Relaxed structures from a DFT study of the reaction Si-CH3 + H2 → Si-H + CH4 of one molecule with one Si-CH3 bond in hydrogenated amorphous silicon carbonitride (SiCN:H) with 39% H (modelled as Si36N22C28H54)

They can include metastable forms, forms that only their symmetry keeps from distorting, and reference structures, such as a clean host or a free molecule. Many lattices were held, and may come from another functional. Learned potentials proposed many of the starting structures, and made any amorphous part.

A cell of the film after the reaction, with the volatile product taken out (27 C, 52 H, 22 N and 36 Si atoms), relaxed in r2SCAN+rVV10:
137
Lattice="11.5422 -0.4428 -0.017 -0.4551 11.1188 -0.7802 -0.0184 -0.7588 11.5805" pbc="T T T"
Si 5.513 7.412 -0.159
Si 1.557 5.225 -0.098
Si 2.591 2.299 -0.036
N -0.161 4.697 0.01
Si 4.806 4.505 0.142
H 3.032 7.902 0.081
H 4.52 0.852 0.25
H 6.108 8.648 0.42
N 5.689 3.057 0.462
H 1.57 6.537 0.608
Si 11.264 2.676 0.723
C 2.875 4.072 0.693
H 3.084 0.006 0.808
H 9.833 2.278 0.82
C 3.612 0.968 0.85
C 5.854 5.914 0.949
H 10.783 10.455 0.868
Si 7.772 5.454 0.984
H 8.489 7.734 1.31
H 1.445 0.025 1.712
C 8.589 6.842 1.945
Si 6.313 3.098 2.037
N 7.837 3.995 2.041
H 9.669 6.645 1.965
H 4.539 9.22 2.05
H 0.189 10.256 2.227
C 0.549 -0.014 2.324
C 0.502 3.154 2.4
H 6.992 9.082 2.438
Si 2.242 3.832 2.474
H 2.947 10.279 2.493
Si 4.116 1.315 2.61
H 9.465 1.012 2.776
N 5.953 1.578 2.803
Si 5.575 5.79 2.848
H -0.091 3.834 3.022
N 5.249 4.103 2.971
H 10.439 4.992 3.036
H 1.279 5.869 3.063
N 6.661 8.479 3.191
Si 0.19 1.55 3.29
N 3.188 2.651 3.315
Si 4.944 8.611 3.33
N 2.056 5.315 3.429
N 4.381 6.97 3.416
N 10.035 1.029 3.623
Si 7.841 7.282 3.611
N 3.632 0.064 3.664
Si 8.191 4.395 3.765
H 0.041 7.565 3.921
H 7.298 10.377 3.857
C 9.965 5.001 4.025
H 10.819 9.62 4.014
C 6.947 5.783 4.18
Si 4.374 3.376 4.32
Si 3.176 6.2 4.401
Si 6.59 1.597 4.469
H 0.906 1.607 4.577
H 10.461 4.221 4.62
N 9.103 7.724 4.679
N 4.311 9.539 4.675
C 7.953 2.897 4.843
Si 10.458 6.658 4.776
C -0.152 10.272 4.935
Si 9.123 1.349 5.036
C 7.653 0.219 5.124
Si 4.126 0.087 5.3
C 4.138 4.908 5.317
H 9.048 8.543 5.276
H 0.3 9.34 5.285
C 5.035 1.871 5.403
H 1.13 -0.18 5.46
N 2.607 7.368 5.615
Si 5.857 5.639 5.754
H 6.419 8.054 5.858
Si 3.996 8.436 6.023
H 11.239 1.651 6.098
H 1.089 4.478 6.069
H 7.33 0.028 6.156
C 5.618 7.449 6.311
H 3.092 0.165 6.36
C 10.289 1.236 6.49
H 9.127 9.856 6.532
C 11.063 6.644 6.556
Si 7.944 3.445 6.659
Si 1.381 6.831 6.813
Si 3.342 4.724 6.943
C 1.528 5.001 6.93
H 10.779 7.648 6.917
Si 10.824 -0.476 7.018
Si 5.238 2.653 7.07
N 9.562 3.928 7.155
C 6.356 4.311 7.152
H 7.835 2.116 7.346
H 5.756 7.534 7.392
H 4.505 10.332 7.445
C 3.771 9.518 7.524
N 3.681 3.171 7.585
H 2.779 9.968 7.604
H 0.729 10.369 7.567
Si 10.055 5.507 7.738
H 8.04 6.803 7.784
Si 10.175 2.421 7.914
H 5.76 1.705 8.093
N 4.122 5.788 8.13
N 8.745 6.38 8.383
N 1.873 7.314 8.427
H 3.968 8.969 8.446
N 0.308 2.827 8.514
C 0.333 -0.1 8.596
Si 0.853 4.46 8.59
H 10.852 10.042 8.573
Si 5.574 5.042 8.803
H 1.418 8.1 8.879
H 3.494 0.894 9.208
C 10.961 5.01 9.24
Si 3.42 3.285 9.287
Si 2.981 6.3 9.334
H 6.3 7.303 9.262
Si 0.977 1.467 9.394
C 9.359 2.337 9.59
H 8.266 2.388 9.602
C 2.845 1.616 9.709
C 2.202 4.642 9.77
H -0.171 6.32 9.791
C 6.409 6.36 9.825
N 4.91 3.884 9.982
Si 8.227 6.205 10.032
H 9.662 1.42 10.111
Si 10.062 3.899 10.453
H 3.899 8.203 10.585
C 3.741 7.141 10.84
H 8.778 7.367 10.788
N 8.602 4.751 10.993
C 0.71 1.243 11.273
H 6.153 1.885 11.251
H 0.462 0.187 11.437

A cell of the film after the reaction, with the volatile product taken out (27 C, 52 H, 22 N and 36 Si atoms), relaxed in r2SCAN+rVV10:
137
Lattice="11.5422 -0.4428 -0.017 -0.4551 11.1188 -0.7802 -0.0184 -0.7588 11.5805" pbc="T T T"
Si 1.561 5.226 -0.073
Si 5.518 7.414 -0.134
Si 2.594 2.299 -0.013
N -0.157 4.696 0.033
H 3.037 7.902 0.107
Si 4.81 4.506 0.167
H 4.521 0.852 0.275
H 6.113 8.649 0.446
N 5.691 3.056 0.485
H 1.572 6.537 0.633
Si 11.268 2.673 0.742
C 2.878 4.073 0.718
H 3.086 0.006 0.835
H 9.836 2.277 0.841
C 3.614 0.968 0.875
H 10.783 10.453 0.894
Si 7.776 5.455 1.009
C 5.858 5.915 0.974
H 8.493 7.735 1.336
H 1.443 0.031 1.729
H 9.672 6.646 1.991
C 8.593 6.843 1.972
Si 6.315 3.098 2.061
N 7.839 3.994 2.065
H 4.542 9.221 2.075
H 0.198 10.257 2.248
C 0.551 -0.013 2.346
C 0.505 3.153 2.42
Si 2.245 3.832 2.498
H 6.994 9.079 2.461
H 2.95 10.279 2.517
Si 4.117 1.315 2.635
H 9.467 1.019 2.8
N 5.955 1.579 2.828
Si 5.577 5.791 2.872
H -0.09 3.834 3.038
N 5.25 4.103 2.994
H 10.441 4.992 3.061
H 1.282 5.87 3.088
N 6.663 8.479 3.216
Si 0.192 1.551 3.313
N 3.19 2.652 3.34
N 4.383 6.971 3.44
Si 4.946 8.611 3.355
N 2.058 5.315 3.454
N 10.037 1.033 3.647
Si 7.842 7.281 3.637
N 3.634 0.065 3.689
Si 8.193 4.394 3.79
H 0.038 7.563 3.943
H 7.301 10.378 3.879
H 10.785 9.622 4.022
C 9.966 4.999 4.05
C 6.949 5.782 4.204
Si 4.376 3.376 4.345
Si 3.179 6.201 4.425
Si 6.593 1.597 4.495
H 0.909 1.608 4.599
H 10.463 4.219 4.643
N 9.101 7.719 4.712
N 4.315 9.54 4.7
Si 10.459 6.656 4.802
C 7.955 2.897 4.868
C -0.177 10.267 4.939
C 7.657 0.219 5.148
Si 9.126 1.35 5.061
Si 4.127 0.087 5.325
C 4.142 4.909 5.341
H 9.051 8.543 5.3
H 0.271 9.33 5.282
C 5.037 1.871 5.429
H 1.11 -0.192 5.46
N 2.61 7.37 5.639
Si 5.861 5.638 5.778
H 6.423 8.053 5.881
Si 4.001 8.436 6.048
H 11.242 1.654 6.121
H 1.094 4.48 6.095
H 7.333 0.026 6.181
C 5.622 7.449 6.334
H 3.09 0.163 6.382
C 10.293 1.238 6.515
C 11.067 6.645 6.58
H 9.139 9.862 6.589
Si 7.948 3.446 6.684
Si 1.385 6.833 6.838
H 10.783 7.65 6.94
Si 10.831 -0.474 7.042
Si 3.346 4.726 6.968
C 1.532 5.004 6.955
Si 5.242 2.655 7.095
N 9.567 3.93 7.18
C 6.36 4.312 7.177
H 7.839 2.118 7.371
H 5.762 7.533 7.415
H 4.516 10.331 7.471
H 0.824 10.454 7.474
N 3.686 3.173 7.61
C 3.784 9.516 7.553
H 2.792 9.963 7.645
Si 10.06 5.508 7.763
H 8.047 6.809 7.811
Si 10.181 2.423 7.938
H 5.764 1.707 8.118
N 4.127 5.79 8.155
N 8.751 6.383 8.41
N 0.313 2.829 8.538
N 1.878 7.316 8.452
H 3.99 8.963 8.472
H 10.992 9.959 8.548
C 0.396 -0.099 8.582
Si 0.857 4.462 8.615
Si 5.579 5.045 8.828
H 1.433 8.111 8.899
H 3.5 0.898 9.234
Si 3.427 3.289 9.313
C 10.965 5.011 9.265
H 6.307 7.307 9.288
Si 0.988 1.468 9.414
Si 2.986 6.303 9.358
C 9.364 2.338 9.613
H 8.27 2.39 9.623
C 2.853 1.622 9.736
C 2.207 4.645 9.795
H -0.167 6.322 9.816
C 6.414 6.363 9.85
N 4.916 3.888 10.008
H 9.665 1.421 10.134
Si 8.232 6.207 10.059
Si 10.066 3.9 10.477
H 3.903 8.206 10.613
H 8.784 7.368 10.815
C 3.745 7.143 10.865
N 8.607 4.753 11.018
C 0.711 1.239 11.29
H 6.165 1.896 11.275
H 0.462 0.183 11.455

A cell of the film with the gas or its products, at a minimum along the reaction's path (28 C, 56 H, 22 N and 36 Si atoms), relaxed in r2SCAN+rVV10:
142
Lattice="11.2505 -0.0813 -0.3651 -0.0861 11.3931 0.3412 -0.3669 0.3356 11.7494" pbc="T T T"
Si 6.99 0.445 -0.088
H 9.153 2.869 0.071
C 9.449 3.927 0.064
Si 10.93 8.089 0.116
H 3.508 0.86 0.211
H 5.963 1.452 0.295
H 0.122 5.932 0.288
Si 3.974 6.371 0.333
Si 2.492 8.729 0.344
Si 5.392 9.048 0.364
H 9.229 9.654 0.436
N 9.436 8.694 0.684
Si 8.118 7.564 0.923
N 0.959 9.319 0.858
N 2.584 7.151 1.025
H 9.551 4.252 1.1
N -0.051 6.531 1.096
N 3.881 9.475 1.158
H 6.001 5.231 1.27
C 6.577 8.401 1.638
C 5.142 5.755 1.706
H 8.805 11.218 1.694
C 7.726 11.359 1.835
H 9.625 6.269 2.035
Si 1.316 6.748 2.133
H 7.718 0.83 2.166
H 4.563 5.006 2.265
N 8.693 6.622 2.276
Si 0.892 9.604 2.55
Si 5.708 7.152 2.844
H 9.291 9.403 2.788
Si 7.068 9.853 2.757
H -0.1 10.671 2.775
Si 3.91 9.371 2.933
H 10.973 4.644 2.998
N 0.511 8.014 3.108
H 1.965 1.175 3.257
N 2.106 5.736 3.257
H 4.14 3.037 3.366
N 2.37 9.984 3.382
H 5.248 11.416 3.377
H 9.656 1.099 3.542
H 9.359 4.247 3.57
H 1.749 4.866 3.648
N 4.184 7.726 3.585
C 8.603 9.276 3.644
C 5.402 10.341 3.56
Si 8.557 7.41 3.848
C 10.422 4.245 3.85
H 10.718 3.202 3.985
N 6.876 7.038 4.15
C 1.833 0.964 4.323
H 5.276 2.099 4.367
C 4.416 2.783 4.398
Si 3.037 6.668 4.424
C 9.325 0.694 4.504
H 8.267 0.955 4.638
H 0.832 1.325 4.589
H 6.046 4.953 4.573
H 5.433 10.21 4.651
Si 0.293 8.044 4.821
Si 9.5 10.234 4.94
Si 1.773 10.557 4.923
H 6.493 6.998 5.089
C 9.996 7.032 5.109
H 9.884 1.207 5.298
Si 2.967 2.039 5.282
Si 4.955 4.324 5.328
C 0.063 9.877 5.317
Si 10.499 5.251 5.421
N 1.884 7.551 5.389
N 1.892 3.35 5.527
N 3.63 5.473 5.554
H 0.97 3.006 5.787
H 8.259 4.592 6.115
Si 2.297 4.701 6.477
C 9.256 4.532 6.575
H 7.885 9.332 6.558
C 8.966 9.548 6.606
C 2.409 10.065 6.605
N 0.734 5.34 6.707
H 5.005 10.781 6.717
N 3.524 1.429 6.848
H 6.391 3.015 6.763
H 9.477 3.47 6.761
Si 9.87 7.899 6.837
C 5.567 3.714 6.996
Si 2.096 8.165 6.984
H 6.76 6.1 7.064
Si 0.605 10.067 7.138
Si 3.705 11.075 7.396
H 0.658 6.035 7.455
H 8.894 0.638 7.565
H 4.237 7.537 7.631
Si 4.199 2.754 7.837
C 0.405 8.302 7.799
H 6.364 8.443 7.948
C 3.006 4.215 8.13
Si 6.332 5.064 8.062
N 9.002 7.091 8.147
Si 9.286 10.628 8.092
Si 9.227 5.347 8.245
C 3.296 7.502 8.2
H 6.381 11.236 8.438
H 2.123 3.869 8.694
C -0.091 10.752 8.734
H 0.318 0.316 8.817
H 10.516 5.058 8.949
N 6.02 8.65 8.886
H 6.018 1.832 9.015
N 3.788 10.527 9.042
H 7.968 3.493 9.097
C 7.798 4.58 9.117
Si 3.576 5.766 9.063
N 5.313 5.888 9.194
C 4.963 1.927 9.299
Si 0.428 9.04 9.517
C 8.405 9.854 9.54
Si 6.593 10.204 9.482
Si 3.484 8.825 9.551
Si 8.838 8.001 9.665
Si 4.303 0.296 9.932
Si 5.907 7.321 10.014
H 4.936 2.628 10.144
N 10.508 8.21 10.177
H 2.443 1.764 10.434
N 1.951 9.016 10.364
H 8.917 10.338 10.377
H 7.597 1.46 10.754
C 2.966 5.474 10.82
Si 7.714 5.149 10.895
H 1.869 5.461 10.869
C 7.615 7.064 10.888
C 2.842 0.881 10.956
H 3.3 4.444 11.021
C 4.496 8.016 10.989
H 10.261 1.076 11.131
C 5.698 10.789 11.066
H 10.765 0.546 11.289
H 10.058 4.322 11.322
H 1.934 11.565 11.395
H 6.465 4.644 11.526

A cell of the film with the gas or its products, at a minimum along the reaction's path (28 C, 56 H, 22 N and 36 Si atoms), relaxed in r2SCAN+rVV10:
142
Lattice="11.2505 -0.0813 -0.3651 -0.0861 11.3931 0.3412 -0.3669 0.3356 11.7494" pbc="T T T"
C 11.023 1.556 -0.303
Si 6.944 0.482 -0.067
H 7.06 4.263 -0.051
Si 10.895 8.107 0.125
H 3.458 0.886 0.215
H 5.894 1.461 0.331
H 10.179 1.839 0.331
H 0.062 5.931 0.305
Si 3.936 6.4 0.339
Si 2.454 8.756 0.354
Si 5.355 9.081 0.372
H 9.206 9.686 0.442
H 0.71 1.821 0.593
N 11.161 6.464 0.741
N 9.405 8.725 0.695
Si 8.081 7.606 0.931
N 0.92 9.341 0.865
N 2.549 7.179 1.036
N 3.844 9.504 1.166
H 5.978 5.268 1.257
C 7.771 -0.006 1.508
C 6.538 8.434 1.647
C 5.115 5.78 1.702
H 8.762 11.241 1.698
H 9.559 6.249 2.03
Si 1.279 6.767 2.141
H 7.688 0.858 2.182
H 4.548 5.021 2.259
N 8.647 6.648 2.274
Si 0.856 9.626 2.556
Si 5.676 7.176 2.846
H 9.253 9.431 2.792
Si 7.03 9.882 2.77
H -0.136 10.694 2.785
Si 3.874 9.394 2.94
H 10.922 4.662 2.988
N 0.475 8.035 3.114
H 1.983 1.19 3.26
N 2.072 5.758 3.265
H 4.13 3.07 3.389
N 2.334 10.004 3.388
H 5.208 11.439 3.398
H 9.636 1.12 3.54
H 9.316 4.26 3.573
N 4.152 7.747 3.589
C 5.364 10.364 3.576
H 1.713 4.889 3.657
C 8.569 9.3 3.65
C 10.379 4.266 3.849
Si 8.524 7.433 3.849
H 10.682 3.226 3.988
N 6.843 7.06 4.155
C 1.822 0.989 4.324
H 5.258 2.129 4.395
C 4.399 2.813 4.423
Si 3.005 6.69 4.431
C 9.304 0.72 4.503
H 8.249 0.992 4.639
H 0.818 1.362 4.56
H 6.026 4.987 4.606
H 5.392 10.227 4.666
Si 0.263 8.068 4.826
Si 9.47 10.259 4.943
Si 1.744 10.582 4.929
H 6.454 7.05 5.093
C 9.964 7.058 5.113
H 9.869 1.23 5.295
Si 2.945 2.065 5.295
C 0.033 9.903 5.324
Si 4.932 4.356 5.355
Si 10.463 5.275 5.42
N 1.853 7.574 5.396
N 1.863 3.372 5.535
N 3.6 5.499 5.567
H 0.94 3.027 5.788
H 8.22 4.635 6.124
Si 2.265 4.725 6.485
C 9.218 4.565 6.58
H 7.855 9.363 6.564
C 8.937 9.578 6.611
C 2.38 10.09 6.613
N 0.699 5.362 6.707
H 4.974 10.805 6.728
H 6.363 3.041 6.789
H 9.43 3.5 6.765
Si 9.839 7.928 6.841
N 3.496 1.455 6.862
C 5.542 3.742 7.026
Si 2.066 8.189 6.992
H 6.732 6.124 7.109
Si 0.575 10.093 7.145
Si 3.674 11.1 7.406
H 0.622 6.06 7.453
H 8.869 0.675 7.557
H 4.21 7.562 7.645
C 0.374 8.328 7.806
Si 4.166 2.78 7.854
H 6.328 8.476 7.954
C 2.972 4.242 8.14
Si 6.309 5.083 8.103
Si 9.256 10.664 8.093
Si 9.207 5.38 8.25
N 8.97 7.124 8.153
C 3.267 7.525 8.211
H 6.34 11.272 8.446
H 2.089 3.895 8.704
C -0.123 10.78 8.741
H 0.292 0.342 8.825
N 5.984 8.682 8.892
H 5.98 1.868 9.048
H 10.497 5.091 8.952
Si 3.541 5.79 9.078
N 3.753 10.553 9.052
H 7.971 3.528 9.151
C 7.792 4.614 9.151
N 5.281 5.904 9.233
C 4.921 1.956 9.321
Si 0.393 9.066 9.524
C 8.37 9.898 9.54
Si 6.555 10.239 9.488
Si 3.446 8.853 9.561
Si 8.802 8.046 9.666
Si 4.263 0.322 9.944
Si 5.867 7.357 10.025
H 4.881 2.653 10.168
N 10.468 8.239 10.184
H 2.396 1.781 10.433
N 1.914 9.041 10.373
H 8.882 10.378 10.381
H 10.631 2.488 10.531
H 7.542 1.529 10.792
C 2.919 5.506 10.83
Si 7.776 5.242 10.909
H 1.821 5.506 10.874
C 7.568 7.128 10.891
C 2.796 0.901 10.959
H 3.239 4.472 11.034
C 4.457 8.049 10.998
C 5.664 10.822 11.076
H 10.6 0.829 11.197
H 1.887 11.586 11.402
H 9.056 4.84 11.551

A cell of the film after the reaction, with the volatile product taken out (27 C, 52 H, 22 N and 36 Si atoms), relaxed in r2SCAN+rVV10:
137
Lattice="11.2505 -0.0813 -0.3651 -0.0861 11.3931 0.3412 -0.3669 0.3356 11.7494" pbc="T T T"
Si 7.081 0.422 -0.172
Si 11.023 8.046 0.021
H 3.599 0.829 0.12
H 6.041 1.415 0.214
H 0.191 5.871 0.2
Si 4.065 6.34 0.234
Si 2.582 8.694 0.25
Si 5.483 9.021 0.269
H 9.332 9.622 0.33
N 9.533 8.664 0.592
Si 8.209 7.545 0.827
N 1.049 9.28 0.761
N 2.677 7.117 0.931
N 0.038 6.484 1.002
N 3.972 9.442 1.063
H 6.104 5.205 1.156
C 6.667 8.373 1.542
C 5.242 5.72 1.598
H 8.891 11.188 1.608
C 7.812 11.329 1.751
H 9.687 6.188 1.924
Si 1.407 6.706 2.036
H 7.804 0.798 2.083
H 4.67 4.964 2.155
N 8.776 6.586 2.169
Si 0.985 9.565 2.452
Si 5.804 7.115 2.742
H 9.381 9.369 2.687
Si 7.159 9.82 2.667
H -0.005 10.634 2.681
Si 4.003 9.334 2.837
H 11.068 4.573 2.894
N 0.605 7.974 3.01
H 2.103 1.132 3.156
N 2.201 5.698 3.162
H 4.262 3.007 3.283
N 2.463 9.944 3.285
H 5.338 11.378 3.295
H 9.756 1.062 3.44
H 9.444 4.219 3.463
N 4.281 7.687 3.486
C 8.698 9.238 3.545
C 5.492 10.302 3.472
H 1.846 4.827 3.553
Si 8.653 7.371 3.745
C 10.505 4.2 3.752
H 10.776 3.154 3.906
N 6.971 6.999 4.05
C 1.948 0.929 4.221
H 5.389 2.067 4.292
C 4.529 2.751 4.317
Si 3.134 6.631 4.326
C 9.427 0.658 4.403
H 8.371 0.925 4.542
H 0.946 1.3 4.464
H 6.156 4.924 4.499
H 5.52 10.165 4.563
Si 0.391 8.007 4.722
Si 9.598 10.197 4.838
Si 1.872 10.522 4.826
H 6.583 6.988 4.988
C 10.092 6.997 5.009
H 9.992 1.167 5.195
Si 3.073 2.005 5.189
Si 5.062 4.295 5.249
C 0.161 9.843 5.22
Si 10.592 5.214 5.318
N 1.982 7.515 5.292
N 1.994 3.315 5.426
N 3.731 5.439 5.461
H 1.069 2.972 5.675
H 8.352 4.564 6.027
Si 2.395 4.666 6.379
C 9.351 4.503 6.481
H 7.982 9.299 6.457
C 9.063 9.515 6.505
C 2.507 10.031 6.51
N 0.83 5.302 6.603
H 5.101 10.746 6.627
H 6.493 2.981 6.684
H 9.571 3.44 6.669
Si 9.966 7.867 6.736
N 3.623 1.397 6.757
C 5.671 3.682 6.92
Si 2.194 8.13 6.888
H 6.864 6.062 7
Si 0.702 10.032 7.04
Si 3.8 11.042 7.304
H 8.995 0.612 7.449
H 0.752 5.995 7.353
H 4.338 7.505 7.537
Si 4.295 2.722 7.749
C 0.502 8.267 7.702
H 6.452 8.421 7.849
C 3.102 4.184 8.034
Si 6.439 5.025 7.996
N 9.097 7.065 8.049
Si 9.382 10.601 7.986
Si 9.336 5.321 8.149
C 3.396 7.468 8.105
H 6.468 11.216 8.345
H 2.219 3.838 8.598
C 0.003 10.719 8.635
H 0.416 0.281 8.718
N 6.112 8.626 8.788
H 6.108 1.808 8.944
H 10.626 5.036 8.854
H 8.098 3.469 9.046
C 7.92 4.555 9.047
Si 3.672 5.733 8.971
N 3.88 10.496 8.951
N 5.411 5.848 9.124
C 5.049 1.898 9.217
Si 0.52 9.005 9.42
C 8.498 9.837 9.437
Si 6.684 10.181 9.386
Si 3.574 8.795 9.457
Si 8.93 7.986 9.562
Si 4.391 0.265 9.844
Si 5.996 7.3 9.919
H 5.011 2.597 10.063
N 10.596 8.179 10.08
H 2.531 1.728 10.342
N 2.041 8.981 10.268
H 9.014 10.318 10.274
H 7.692 1.455 10.688
C 3.051 5.447 10.723
Si 7.895 5.181 10.805
H 1.954 5.446 10.767
C 7.696 7.068 10.786
C 2.928 0.846 10.867
H 3.373 4.414 10.926
C 4.586 7.99 10.893
C 5.793 10.764 10.974
H 2.019 11.532 11.313
H 9.166 4.768 11.457
H 6.801 4.546 11.584
